Relaxed structures: Cmcm ScSi(001) on P63mc Ru7B3(0001)

5 cells of ScSi(001) on 2 of Ru7B3(0001), with [310] along [11-20]; the film is strained by +1.7% and −4.0% in the plane and +0.8% along its normal. The learned potential PET-MAD placed the film on the substrate, for up to three pairs of terminations. DFT then relaxed up to 6 Å on each side of the interface, with the rest of the substrate held and the rest of the film rigid, and the same atoms of each slab alone.

The interface (30 B, 70 Ru, 35 Sc and 35 Si atoms), relaxed in r2SCAN+rVV10:
170
Lattice="7.4536 0 0 0 12.9101 0 0 0 38.4" pbc="T T F"
B 2.046 1.179 7.61
B 5.413 1.178 7.612
B 3.731 4.093 7.612
B 1.686 7.633 7.612
B 5.773 7.634 7.61
B 0.004 10.549 7.612
Ru 0.003 1.609 7.834
Ru 2.337 5.647 7.836
Ru 5.122 5.648 7.835
Ru 3.73 8.064 7.834
Ru 1.395 12.104 7.835
Ru 6.064 12.102 7.836
Ru 3.727 0.47 8.463
Ru 2.274 2.991 8.463
Ru 5.185 2.991 8.46
Ru 0.003 4.304 8.531
Ru 0 6.925 8.463
Ru 1.458 9.446 8.46
Ru 6 9.446 8.463
Ru 3.73 10.759 8.531
B 0.001 2.462 9.7
B 1.595 5.223 9.701
B 5.86 5.22 9.701
B 3.728 8.917 9.7
B 2.133 11.675 9.701
B 5.321 11.678 9.701
Ru 1.399 0.806 9.993
Ru 6.054 0.808 9.992
Ru 3.728 4.838 9.994
Ru 2.327 7.263 9.992
Ru 5.126 7.261 9.993
Ru 0.001 11.293 9.994
Ru 3.724 2.15 10.796
Ru 7.451 8.605 10.796
Ru 1.411 3.488 10.892
Ru 6.042 3.486 10.892
Ru -0.001 5.93 10.892
Ru 2.316 9.941 10.892
Ru 5.138 9.943 10.892
Ru 3.726 12.385 10.892
B 2.124 1.225 11.969
B 5.33 1.225 11.968
B 3.726 4.003 11.969
B 1.603 7.68 11.968
B 5.851 7.68 11.969
B -0.001 10.458 11.969
Ru 0 1.571 12.398
Ru 2.366 5.67 12.398
Ru 5.087 5.67 12.398
Ru 3.727 8.026 12.398
Ru 1.36 12.125 12.398
Ru 6.093 12.125 12.398
Ru 0.005 4.287 13.149
Ru 2.34 2.938 13.236
Ru 5.108 2.936 13.219
Ru 0.006 7.012 13.22
Ru 1.377 9.413 13.198
Ru 6.078 9.411 13.226
Ru 3.741 10.76 13.195
Ru 3.73 0.555 13.251
B 0.001 2.435 14.312
B 1.608 5.215 14.303
B 5.853 5.231 14.303
B 3.725 8.905 14.345
B 2.156 11.744 14.319
B 5.323 11.715 14.357
Ru 3.734 4.873 14.693
Ru 2.339 7.244 14.702
Ru 5.121 7.266 14.692
Ru 1.382 0.821 14.808
Ru 6.078 0.801 14.826
Ru 0.014 11.347 14.775
Ru 6.063 3.496 15.529
Ru 0 5.873 15.542
Ru 7.438 8.585 15.491
Ru 2.286 9.974 15.507
Ru 3.716 2.175 15.555
Ru 1.384 3.518 15.571
Ru 5.191 9.935 15.575
Ru 3.727 12.44 15.706
B 3.684 3.994 16.663
B 1.557 7.603 16.657
B 0.106 10.427 16.714
B 5.268 1.116 16.821
B 2.225 1.175 16.782
B 5.798 7.78 16.763
Ru 5.092 5.684 16.949
Ru 3.718 8.088 16.87
Ru 2.331 5.651 17.039
Ru 6.054 12.063 17.032
Ru 0.015 1.588 17.054
Ru 1.42 12.104 17.182
Ru 3.721 10.625 17.6
Ru 7.38 4.273 17.696
Ru 5.095 2.917 17.873
Ru 7.391 6.997 17.872
Ru 1.484 9.31 17.879
Ru 2.27 3.009 18.014
Ru 6.139 9.524 18.086
Ru 3.795 0.338 18.345
Si 3.822 5.063 18.878
Si 1.582 0.828 19.098
Sc 6.355 0.666 19.43
Sc 4.871 7.695 19.397
Si 4.984 11.209 19.471
Si 0.235 8.508 19.715
Sc 2.068 10.91 19.749
Si 6.257 3.634 19.781
Sc 0.893 5.528 19.753
Sc 3.583 2.647 20.125
Sc 0.818 2.622 21.529
Si 3.963 9.948 21.495
Sc 6.708 10.33 21.503
Si 0.907 12.656 21.455
Sc 3.838 12.856 21.532
Si 6.903 7.33 21.586
Si 5.575 2.177 21.678
Si 2.521 4.753 21.674
Sc 5.238 5.168 21.689
Sc 2.25 7.792 21.654
Sc 2.055 10.816 23.344
Sc 6.582 0.416 23.448
Si 1.94 0.843 23.359
Sc 0.595 5.622 23.428
Sc 5.032 8.205 23.394
Si 0.393 8.606 23.43
Si 4.896 11.134 23.415
Sc 3.572 3.019 23.454
Si 6.429 3.416 23.481
Si 3.404 6.023 23.458
Si 5.404 2.163 25.282
Sc 0.791 2.567 25.281
Si 2.423 4.745 25.282
Sc 5.263 5.149 25.281
Si 6.895 7.327 25.282
Sc 2.281 7.731 25.281
Si 3.914 9.909 25.282
Sc 6.753 10.313 25.281
Si 0.932 12.491 25.282
Sc 3.772 12.895 25.281
Sc 6.509 0.415 27.108
Si 1.899 0.8 27.101
Sc 3.527 2.997 27.108
Si 6.372 3.382 27.101
Sc 0.546 5.579 27.108
Si 3.39 5.964 27.101
Sc 5.018 8.161 27.108
Si 0.409 8.546 27.101
Sc 2.037 10.743 27.108
Si 4.881 11.128 27.101
Si 5.4 2.17 28.957
Sc 0.778 2.542 28.969
Si 2.419 4.752 28.957
Sc 5.25 5.124 28.969
Si 6.891 7.334 28.957
Sc 2.269 7.706 28.969
Si 3.909 9.916 28.957
Sc 6.741 10.288 28.969
Si 0.928 12.498 28.957
Sc 3.76 12.87 28.969
Sc 6.527 0.442 30.761
Sc 3.546 3.024 30.761
Sc 0.564 5.606 30.761
Sc 5.036 8.188 30.761
Sc 2.055 10.77 30.761
Si 1.812 0.666 30.867
Si 6.284 3.248 30.867
Si 3.303 5.83 30.867
Si 0.322 8.412 30.867
Si 4.794 10.994 30.867

The strained slab of Cmcm ScSi(001) alone (35 Sc and 35 Si atoms), relaxed in r2SCAN+rVV10:
70
Lattice="7.4536 0 0 0 12.9101 0 0 0 25.6" pbc="T T F"
Si 1.896 0.651 7.157
Si 6.368 3.233 7.157
Si 3.387 5.815 7.157
Si 0.405 8.397 7.157
Si 4.878 10.979 7.157
Sc 6.601 0.446 7.271
Sc 3.619 3.028 7.27
Sc 0.638 5.61 7.27
Sc 5.11 8.192 7.271
Sc 2.128 10.774 7.27
Si 5.481 2.176 9.072
Sc 0.851 2.527 9.069
Si 2.5 4.758 9.072
Sc 5.323 5.109 9.069
Si 6.972 7.341 9.072
Sc 2.341 7.691 9.069
Si 3.991 9.923 9.072
Sc 6.814 10.273 9.069
Si 1.009 12.505 9.072
Sc 3.832 12.855 9.069
Sc 6.597 0.418 10.941
Sc 3.616 3 10.941
Sc 0.634 5.582 10.941
Sc 5.107 8.164 10.941
Sc 2.125 10.746 10.941
Si 1.985 0.807 10.955
Si 6.457 3.389 10.955
Si 3.475 5.971 10.955
Si 0.494 8.553 10.955
Si 4.966 11.135 10.955
Si 5.469 2.147 12.803
Sc 0.855 2.551 12.802
Si 2.488 4.729 12.803
Sc 5.328 5.133 12.802
Si 6.96 7.311 12.803
Sc 2.346 7.715 12.802
Si 3.979 9.893 12.803
Sc 6.818 10.297 12.802
Si 0.997 12.475 12.803
Sc 3.837 12.88 12.802
Sc 6.574 0.399 14.629
Si 1.964 0.785 14.622
Sc 3.592 2.981 14.629
Si 6.437 3.367 14.622
Sc 0.611 5.563 14.629
Si 3.455 5.949 14.622
Sc 5.083 8.145 14.629
Si 0.474 8.531 14.622
Sc 2.101 10.727 14.629
Si 4.946 11.113 14.622
Si 5.465 2.155 16.478
Sc 0.843 2.527 16.49
Si 2.483 4.737 16.478
Sc 5.315 5.109 16.49
Si 6.956 7.319 16.478
Sc 2.334 7.691 16.49
Si 3.974 9.901 16.478
Sc 6.806 10.273 16.49
Si 0.993 12.483 16.478
Sc 3.824 12.855 16.49
Sc 6.592 0.426 18.282
Sc 3.611 3.009 18.282
Sc 0.629 5.59 18.282
Sc 5.101 8.172 18.282
Sc 2.12 10.755 18.282
Si 1.877 0.651 18.387
Si 6.349 3.233 18.387
Si 3.368 5.815 18.387
Si 0.386 8.397 18.387
Si 4.859 10.979 18.387

The interface (30 B, 70 Ru, 35 Sc and 35 Si atoms), relaxed in r2SCAN+rVV10:
170
Lattice="7.4536 0 0 0 12.9101 0 0 0 38.4" pbc="T T F"
Ru 3.722 2.145 7.521
Ru 7.449 8.601 7.521
Ru 1.302 3.549 7.593
Ru 6.156 3.55 7.592
Ru 0.004 5.793 7.593
Ru 2.429 10.005 7.592
Ru 5.029 10.004 7.593
Ru 3.73 12.248 7.593
B 2.018 1.161 8.173
B 5.436 1.162 8.166
B 3.728 4.12 8.17
B 1.709 7.617 8.166
B 5.745 7.617 8.173
B 0.001 10.575 8.17
Ru 0 1.593 8.847
Ru 2.346 5.654 8.848
Ru 5.109 5.653 8.847
Ru 3.727 8.048 8.847
Ru 1.383 12.108 8.847
Ru 6.073 12.109 8.848
Ru 3.728 0.63 9.733
Ru 2.413 2.906 9.734
Ru 5.037 2.905 9.732
Ru 0.001 7.085 9.733
Ru 1.311 9.36 9.732
Ru 6.14 9.361 9.734
Ru 7.448 4.303 9.751
Ru 3.721 10.758 9.751
B 0.001 2.413 10.799
B 1.634 5.247 10.799
B 5.815 5.246 10.804
B 3.728 8.868 10.799
B 2.088 11.701 10.804
B 5.361 11.702 10.799
Ru 1.386 0.799 11.219
Ru 6.066 0.799 11.219
Ru 3.726 4.852 11.22
Ru 2.34 7.254 11.219
Ru 5.113 7.254 11.219
Ru 0 11.307 11.22
Ru 3.725 2.151 12.048
Ru 7.452 8.606 12.048
Ru 1.368 3.511 12.06
Ru 6.081 3.508 12.059
Ru 7.452 5.885 12.062
Ru 2.354 9.963 12.059
Ru 5.095 9.966 12.06
Ru 3.725 12.34 12.062
B 2.125 1.195 13.195
B 5.326 1.183 13.188
B 3.705 4.007 13.179
B 1.617 7.676 13.157
B 5.842 7.669 13.175
B 0.014 10.462 13.184
Ru 0.003 1.587 13.515
Ru 5.118 5.654 13.53
Ru 3.72 8.052 13.525
Ru 2.333 5.639 13.559
Ru 1.408 12.07 13.628
Ru 6.06 12.082 13.606
Ru 5.123 2.954 14.346
Ru 7.44 4.317 14.348
Ru 3.717 0.517 14.43
Ru 2.281 2.977 14.409
Ru 0.02 6.994 14.357
Ru 1.416 9.394 14.398
Ru 6.045 9.401 14.373
Ru 3.729 10.745 14.426
B 0.041 2.504 15.479
B 5.855 5.196 15.525
B 1.531 5.266 15.537
B 3.674 8.93 15.531
B 5.246 11.738 15.646
B 2.163 11.719 15.681
Ru 3.68 4.8 15.829
Ru 4.982 7.208 15.788
Ru 7.447 11.258 15.799
Ru 6.171 0.783 15.852
Ru 1.443 0.883 15.852
Ru 2.327 7.237 16.02
Ru 5.999 3.395 16.692
Ru 7.375 6.109 16.748
Ru 5.188 9.908 16.719
Ru 0.066 8.717 16.805
Ru 2.311 9.902 16.833
Ru 3.596 2.275 16.931
Ru 1.388 3.58 16.877
Ru 3.728 12.594 16.913
B 5.888 7.637 17.531
B 5.333 1.253 17.647
B 3.312 4.333 17.829
B 1.851 1.321 17.85
B 1.767 7.963 17.904
Ru 5.146 5.583 17.978
Ru 1.226 12.101 17.953
B 7.445 10.375 18.126
Ru 6.011 12.043 18.093
Ru 4.013 8.178 18.385
Ru 7.231 1.817 18.62
Ru 1.902 5.823 18.556
Si 7.278 4.489 18.657
Si 4.966 3.16 18.832
Si 5.544 9.943 19.213
Sc 7.118 7.624 19.516
Sc 2.846 10.668 19.467
Sc 2.056 3.092 19.627
Si 1.826 0.402 19.781
Sc 4.977 0.618 19.957
Si 2.399 7.712 19.958
Sc 4.092 5.641 20.175
Sc 7.328 11.35 20.826
Si 0.115 1.281 21.308
Sc 5.918 3.446 21.458
Sc 4.42 8.606 21.563
Si 1.405 9.065 21.552
Si 4.56 11.422 21.621
Sc 1.378 5.886 21.684
Si 6.108 6.345 21.741
Si 3.125 3.787 21.893
Sc 2.915 0.797 22.054
Sc 5.724 0.346 23.38
Sc 1.164 2.913 23.503
Si 7.003 5.125 23.541
Si 2.499 7.809 23.45
Sc 7.158 8.102 23.534
Si 5.558 10.339 23.477
Sc 2.664 10.695 23.479
Si 0.945 12.869 23.488
Si 4.13 2.575 23.58
Sc 4.194 5.591 23.561
Sc 2.899 0.836 25.372
Si 0.059 1.24 25.373
Sc 5.88 3.418 25.372
Si 3.041 3.822 25.373
Sc 1.408 6 25.372
Si 6.022 6.404 25.373
Sc 4.39 8.582 25.372
Si 1.55 8.986 25.373
Sc 7.371 11.164 25.372
Si 4.531 11.568 25.373
Si 1.026 0.021 27.192
Sc 5.636 0.406 27.2
Si 4.008 2.603 27.192
Sc 1.163 2.988 27.2
Si 6.989 5.185 27.192
Sc 4.145 5.57 27.2
Si 2.517 7.767 27.192
Sc 7.126 8.152 27.2
Si 5.499 10.349 27.192
Sc 2.654 10.734 27.2
Si 0.055 1.233 29.049
Si 3.036 3.815 29.049
Si 6.018 6.397 29.049
Si 1.546 8.979 29.049
Si 4.527 11.561 29.049
Sc 2.886 0.861 29.06
Sc 5.868 3.443 29.06
Sc 1.396 6.025 29.06
Sc 4.377 8.607 29.06
Sc 7.359 11.189 29.06
Sc 5.654 0.379 30.852
Sc 1.182 2.961 30.852
Sc 4.163 5.543 30.852
Sc 7.145 8.125 30.852
Sc 2.673 10.707 30.852
Si 0.939 0.155 30.958
Si 3.921 2.737 30.958
Si 6.902 5.319 30.958
Si 2.43 7.901 30.958
Si 5.411 10.483 30.958
